Relaxed structures: amorphous Al69Si31 oxynitride with 32% N

A learned potential made each cell by melting and quenching, and DFT then relaxed it at 0 K.

A cell of the glass, with its volume free (Al29N19O41Si13), relaxed in r2SCAN+rVV10:
102
Lattice="10.3185 0 0 0 10.3185 0 0 0 10.3185" pbc="T T T"
Al 4.308 3.787 0.044
O 8.518 3.209 0.323
Al 0.674 4.223 0.274
O 4.679 7.119 0.564
O 4.809 9.604 0.58
N 5.97 3.157 0.697
Al 6.482 10.141 0.737
O 0.536 8.435 0.839
O 9.753 0.78 1.027
Al 1.304 0.992 1.032
O 7.085 5.992 1.002
O 7.582 8.669 1.06
Al 9.348 9.389 1.073
N 0.974 2.8 1.382
Al 7.43 4.293 1.357
N 3.359 4.738 1.352
O 0.07 5.318 1.604
Al 9.401 2.388 1.798
Si 7.217 7.268 2.007
Al 4.423 8.442 1.95
O 3.658 1.914 2.066
Al 5.416 2.099 2.162
O 2.869 7.578 2.184
O 6.423 0.572 2.346
Al 1.338 8.454 2.402
Al 2.422 3.372 2.488
N 1.677 0.012 2.666
Al 3.27 5.893 2.749
N 8.083 3.386 2.8
O 8.433 7.049 2.983
N 5.872 7.767 2.978
O 9.656 9.451 2.975
Si 0.403 5.662 3.15
O 4.309 9.782 3.287
Al 3.154 0.844 3.52
O 9.85 1.71 3.526
O 0.522 7.3 3.503
Si 0.322 0.305 3.672
O 5.479 2.831 3.718
N 1.935 5.079 3.708
Al 6.053 9.741 3.783
O 6.441 5.212 3.857
O 2.3 2.418 4.041
Si 6.872 3.606 4.014
Al 9.078 8.189 4.123
O 9.688 4.961 4.216
O 4.114 6.221 4.32
Si 5.751 6.608 4.347
Al 9.26 3.058 4.529
O 7.651 9.299 4.531
O 0.684 10.283 5.176
N 7.666 3.071 5.387
Al 2.641 5.641 5.424
O 3.272 0.791 5.495
O 5.623 10.002 5.705
Al 2.087 2.642 5.787
N 6.387 7.173 5.781
O 9.517 7.833 5.773
Al 9.983 5.008 5.948
N 0.238 3.238 5.961
Al 6.948 8.856 6.106
O 2.903 8.599 6.326
O 3.163 4.069 6.394
Si 4.587 0.665 6.536
Al 1.89 10.138 6.473
O 5.256 2.083 6.733
N 1.093 6.067 6.652
Al 6.654 3.069 6.841
O 5.761 4.691 6.804
O 8.61 5.366 6.85
O 3.695 6.32 6.847
Al 7.049 5.967 6.948
Si 0.261 7.627 6.942
N 1.657 1.663 7.411
Si 4.253 4.859 7.421
O 0.767 9.111 7.512
Si 0.142 2.593 7.579
Si 3.518 7.806 7.587
O 7.803 9.171 7.607
O 9.295 1.515 7.87
N 3.856 0.225 8.014
O 4.991 8.075 8.305
Si 0.628 5.559 8.382
O 7.08 3.263 8.486
N 10.09 7.067 8.534
Al 8.426 0.245 8.591
Si 2.717 1.331 8.734
N 0.223 3.929 8.687
O 7.156 6.694 8.652
Al 8.471 7.868 8.709
N 4.429 5.207 9.084
N 2.658 7.871 9.109
O 3.36 2.637 9.435
Al 5.58 6.72 9.428
Al 0.965 8.751 9.378
O 9.286 9.289 9.539
Al 3.725 9.427 9.494
O 1.6 5.576 9.745
N 7.174 0.834 9.769
N 2.039 0.175 9.869
Si 7.162 2.51 9.873
Al 3.163 6.256 10.242

A cell of the glass, with its volume free (Al29N19O41Si13), relaxed in r2SCAN+rVV10:
102
Lattice="10.4043 0 0 0 10.4043 0 0 0 10.4043" pbc="T T T"
N 2.907 1.27 0.05
Al 3.398 7.158 0.173
Al 4.847 4.323 0.326
O 9.114 5.899 0.262
O 4.763 9.591 0.617
O 6.401 4.737 0.861
Al 8.079 4.538 0.951
O 7.76 9.32 1.062
N 1.064 5.336 1.53
O 0.012 8.373 1.516
Si 2.643 1.191 1.737
O 4.22 3.35 1.661
Al 10.01 6.627 1.697
O 8.898 3.184 1.953
Al 0.38 3.382 1.959
N 3.255 7.521 1.999
O 2.062 10.043 2.169
O 1.543 2.144 2.336
Al 3.859 9.33 2.266
O 4.074 0.819 2.466
Si 7.945 9.94 2.512
O 9.392 0.427 2.642
Si 2.158 6.221 2.681
N 8.705 6.026 2.838
Al 0.419 9.672 2.755
O 6.096 6.851 2.898
N 6.918 0.795 3.113
Al 8.446 1.98 3.228
Si 4.218 3.936 3.178
N 3.49 5.393 3.349
Al 5.199 1.608 3.546
Al 4.497 7.024 3.531
Si 7.531 7.007 3.572
O 5.796 3.404 3.74
O 0.196 3.79 3.741
N 0.911 6.747 3.719
N 7.909 8.756 3.761
Al 10.084 5.449 3.911
N 4.777 9.071 4.041
O 3.518 2.758 4.088
O 0.222 9.362 4.45
Al 6.394 9.895 4.54
O 2.76 8.007 4.966
N 8.413 2.481 5.084
O 4.717 6.29 5.294
N 7.391 6.413 5.257
Al 0.967 7.879 5.282
N 5.574 1.243 5.398
O 0.901 1.828 5.379
Al 2.449 2.635 5.441
Al 6.58 2.862 5.362
Al 8.991 9.315 5.394
Al 10.265 3.348 5.48
Si 3.75 9.219 5.48
O 9.67 5.125 5.614
N 3.03 0.352 5.825
O 9.563 7.709 5.952
Si 6.063 5.897 6.088
O 7.282 9.648 6.056
O 1.528 4.042 6.15
Si 8.769 6.324 6.247
O 5.964 4.228 6.397
Al 3.397 6.867 6.37
O 9.547 0.333 6.479
Al 1.108 0.484 6.567
Si 4.299 1.162 6.55
Si 8.689 1.726 6.669
O 3.725 2.694 6.807
N 1.58 6.732 6.788
O 1.168 9.178 6.846
N 4.284 8.406 6.965
O 9.698 2.903 7.28
Si 1.662 5.164 7.323
O 3.366 5.22 7.511
Al 4.621 3.997 7.621
O 5.921 6.42 7.595
Al 6.629 10.38 7.557
N 7.349 1.663 7.658
O 8.518 5.986 7.773
O 4.816 0.634 8.019
O 1.435 1.361 8.101
Al 1.337 8.018 8.07
Si 5.393 7.892 8.214
N 0.649 5.05 8.72
N 6.56 9.007 8.708
Al 9.924 3.462 8.962
O 10.186 7.957 9.021
O 5.301 3.472 9.144
Al 9.602 6.312 9.051
Al 6.893 2.482 9.241
O 4.717 7.309 9.541
Si 1.365 1.43 9.713
O 8.295 3.487 9.722
O 2.096 8.117 9.731
Al 4.481 0.636 9.867
O 0.422 0.192 10.223
O 6.217 1.091 10.173
N 0.718 2.949 10.309
Al 1.635 4.623 10.314
O 3.317 5.261 10.341
Al 0.544 8.902 10.337
Al 6.47 9.618 10.4

A cell of the glass, with its volume free (Al30N20O41Si13), relaxed in r2SCAN+rVV10:
104
Lattice="10.4481 0 0 0 10.4481 0 0 0 10.4481" pbc="T T T"
Al 0.289 9.912 0.037
Si 10.156 4.082 0.09
O 5.574 6.813 0.142
Si 9.591 6.951 0.244
N 0.565 7.983 0.251
Al 4.143 9.629 0.284
O 8.704 3.29 0.536
Al 8.496 1.425 0.597
Al 6.911 3.691 0.661
N 3.33 5.89 0.994
N 1.191 0.27 1.327
O 3.046 2.675 1.277
O 0.74 4.457 1.268
Al 2.183 7.417 1.443
O 6.951 5.342 1.504
Al 2.443 4.366 1.61
O 3.483 8.586 1.64
N 4.407 0.374 1.835
Al 5.146 6.17 1.831
O 9.278 6.53 1.83
N 8.765 0.438 2.035
Al 2.682 1.037 1.97
O 6.578 2.659 2.093
Si 10.402 0.692 2.428
Si 8.15 5.683 2.568
O 0.205 2.304 2.683
Al 5.687 1.247 2.798
O 5.516 7.6 2.937
O 1.539 6.995 2.975
Al 4.64 9.225 2.953
O 8.39 4.205 3.225
O 2.942 4.297 3.299
O 5.325 5.093 3.348
O 6.457 10.24 3.42
O 2.536 1.355 3.735
Al 6.479 3.697 3.738
Al 8.219 0.149 3.807
Al 9.842 3.267 3.848
N 0.035 10.35 3.916
O 7.833 6.484 4.03
Al 3.442 2.77 4.088
N 5.179 2.361 4.227
Si 1.144 6.408 4.372
O 3.637 9.132 4.39
N 0.209 4.926 4.528
Al 6.148 7.092 4.517
O 8.701 1.867 4.62
Al 3.881 5.224 4.631
Al 1.236 0.917 4.79
O 10.374 7.406 5.035
Al 9.196 6.024 5.213
Al 10.234 9.184 5.231
O 8.445 9.413 5.242
N 2.393 6.027 5.438
N 0.465 2.559 5.491
O 2.934 3.563 5.561
N 6.898 3.729 5.56
O 5.131 6.08 5.579
Si 1.336 4.091 5.714
O 6.108 8.276 5.834
O 6.711 0.924 5.859
Si 5.892 2.323 5.856
Si 3.229 9.313 5.924
Si 9.424 1.94 6.119
N 1.525 9.874 6.059
Al 6.991 9.725 6.277
O 4.059 0.026 6.65
N 8.845 5.448 6.839
O 3.471 7.979 6.837
Si 7.649 4.255 6.988
Al 5.071 7.152 7.04
N 9.806 0.579 7.089
Si 2.404 6.15 7.199
N 4.991 2.57 7.252
O 8.539 2.698 7.356
N 1.293 4.567 7.36
Si 0.97 0.233 7.474
O 1.976 1.529 7.729
Al 3.834 1.302 7.792
N 1.091 7.034 7.832
Al 10.278 5.676 7.992
O 7.222 10.188 8.022
N 3.945 5.801 8.08
O 6.653 4.582 8.201
Al 4.93 4.068 8.344
O 6.232 7.596 8.285
Al 8.499 0.982 8.403
Al 1.675 3.159 8.46
O 1.139 9.819 8.853
O 3.272 3.299 9.091
Al 1.606 8.126 9.093
Al 6.088 0.296 9.284
N 4.304 0.716 9.521
O 0.35 2.994 9.535
O 3.284 8.216 9.661
O 9.447 0.487 9.842
O 7.227 1.55 9.8
N 9.743 5.538 9.76
Al 3.965 6.533 9.802
Si 6.623 7.822 9.804
O 5.402 3.638 10.229
O 8.2 7.75 10.21
O 5.976 9.274 10.319
Al 4.123 2.398 10.358

A cell of the glass, with its volume free (Al29N19O41Si13), relaxed in r2SCAN+rVV10:
102
Lattice="10.606 0 0 0 10.606 0 0 0 10.606" pbc="T T T"
Al 9.059 8.265 0.071
O 2.338 0.268 0.216
O 10.414 1.029 0.177
Al 5.149 4.518 0.228
N 3.42 3.243 0.382
O 6.439 5.787 0.459
Al 0.655 10.24 0.959
Al 9.328 2.186 1.132
Al 3.344 9.74 1.125
O 7.789 3.524 1.26
O 9.713 9.356 1.348
Al 0.97 5.006 1.52
O 8.152 7.553 1.524
O 1.929 8.65 1.45
Si 6.761 6.704 1.715
O 10.451 3.598 1.771
O 5.125 4.021 2.013
Si 3.54 3.406 2.094
O 5.523 7.618 2.073
O 0.548 6.532 2.26
O 0.956 0.363 2.55
O 2.378 4.476 2.485
N 4.204 10.08 2.645
Al 6.759 3.851 2.681
Si 1.559 7.68 2.783
Al 9.046 8.609 2.811
N 9.034 1.873 2.947
O 7.119 5.648 3.009
Al 4.533 8.354 3.307
N 3.459 2.273 3.384
Si 9.976 3.236 3.354
N 3.004 7.205 3.533
Si 3.814 0.631 3.798
N 0.53 8.668 3.833
N 8.172 9.828 3.834
O 9.134 4.512 3.877
Si 1.001 10.364 4.023
Si 8.763 0.737 4.174
O 6.441 3.302 4.317
Si 8.237 5.768 4.315
N 8.849 7.323 4.272
O 0.553 3.001 4.36
Al 2.219 2.962 4.615
N 2.487 0.08 4.77
Si 3.329 6.192 4.847
O 4.839 5.68 4.89
O 5.185 8.386 4.886
O 10.344 0.432 4.972
O 5.107 0.689 5.019
Si 10.385 7.687 5.089
O 2.628 4.657 5.346
O 0.554 6.318 5.331
Al 8.083 8.783 5.343
O 7.954 1.373 5.42
Al 5.996 4.597 5.531
Al 6.297 1.972 5.597
O 7.474 5.493 5.699
Al 5.313 9.707 5.928
O 2.876 6.907 6.312
N 9.745 8.702 6.315
N 2.387 2.309 6.501
Al 2.618 0.302 6.587
N 5.284 3.315 6.676
N 6.941 9.234 6.725
Al 3.533 3.795 6.76
Al 1.346 5.78 6.824
Al 10.258 10.539 6.794
N 4.018 9.788 7.279
O 0.461 4.219 7.441
O 1.255 10.248 7.379
O 6.575 1.274 7.477
Al 3.587 7.993 7.479
O 10.402 1.775 7.649
Si 1.112 2.716 7.591
Si 7.394 10.494 7.832
O 2.924 4.817 8.029
N 0.276 6.672 8.049
Al 9.754 8.148 8.129
N 9.001 10.427 8.215
Al 5.583 2.48 8.347
Al 6.77 8.136 8.348
O 5.151 7.438 8.365
Al 10.332 5.141 8.905
O 2.738 7.669 9.008
Al 4.676 10.19 8.992
O 4.314 1.327 9.088
O 1.729 2.683 9.118
N 8.277 7.712 9.148
O 6.425 9.893 9.073
Al 9.669 1.187 9.182
O 8.827 4.627 9.532
N 6.144 3.56 9.639
Al 1.171 7.167 9.569
Al 2.61 4.531 9.786
Al 4.24 7.344 9.916
O 0.091 8.539 9.871
O 8.488 2.186 10.043
Al 2.878 1.769 10.101
Si 7.71 3.672 10.174
N 1.05 5.391 10.304
O 3.903 5.729 10.438
O 4.344 9.083 10.409
